Relaxed crystal structures

Sc3Te4 (R3m), relaxed in vdW-DF-cx:
{"group": "R3m", "cell": {"a": 4.078, "c": 40.52}, "sites": [["Sc", "3a", 0, 0, 0], ["Sc", "3a", 0, 0, 0.0894], ["Sc", "3a", 0, 0, 0.5109], ["Te", "3a", 0, 0, 0.2165], ["Te", "3a", 0, 0, 0.38], ["Te", "3a", 0, 0, 0.6288], ["Te", "3a", 0, 0, 0.7988]]}

Y3Te4 (R3m), relaxed in vdW-DF-cx:
{"group": "R3m", "cell": {"a": 4.292, "c": 42.192}, "sites": [["Y", "3a", 0, 0, 0], ["Y", "3a", 0, 0, 0.0922], ["Y", "3a", 0, 0, 0.5139], ["Te", "3a", 0, 0, 0.2195], ["Te", "3a", 0, 0, 0.3816], ["Te", "3a", 0, 0, 0.6289], ["Te", "3a", 0, 0, 0.8015]]}

Sc3S4 (R3m), relaxed in vdW-DF-cx:
{"group": "R3m", "cell": {"a": 3.657, "c": 35.975}, "sites": [["Sc", "3a", 0, 0, 0], ["Sc", "3a", 0, 0, 0.0918], ["Sc", "3a", 0, 0, 0.5133], ["S", "3a", 0, 0, 0.2153], ["S", "3a", 0, 0, 0.3821], ["S", "3a", 0, 0, 0.6324], ["S", "3a", 0, 0, 0.8003]]}

Y3Se4 (R3m), relaxed in vdW-DF-cx:
{"group": "R3m", "cell": {"a": 4.046, "c": 39.165}, "sites": [["Y", "3a", 0, 0, 0], ["Y", "3a", 0, 0, 0.093], ["Y", "3a", 0, 0, 0.5159], ["Se", "3a", 0, 0, 0.2191], ["Se", "3a", 0, 0, 0.3823], ["Se", "3a", 0, 0, 0.631], ["Se", "3a", 0, 0, 0.8023]]}

Sc3Se4 (R3m), relaxed in vdW-DF-cx:
{"group": "R3m", "cell": {"a": 3.81, "c": 37.717}, "sites": [["Sc", "3a", 0, 0, 0], ["Sc", "3a", 0, 0, 0.0909], ["Sc", "3a", 0, 0, 0.5126], ["Se", "3a", 0, 0, 0.2161], ["Se", "3a", 0, 0, 0.3813], ["Se", "3a", 0, 0, 0.6309], ["Se", "3a", 0, 0, 0.7999]]}

Y3S4 (R3m), relaxed in vdW-DF-cx:
{"group": "R3m", "cell": {"a": 3.917, "c": 37.204}, "sites": [["Y", "3a", 0, 0, 0], ["Y", "3a", 0, 0, 0.0951], ["Y", "3a", 0, 0, 0.5179], ["S", "3a", 0, 0, 0.2195], ["S", "3a", 0, 0, 0.3838], ["S", "3a", 0, 0, 0.6329], ["S", "3a", 0, 0, 0.8041]]}
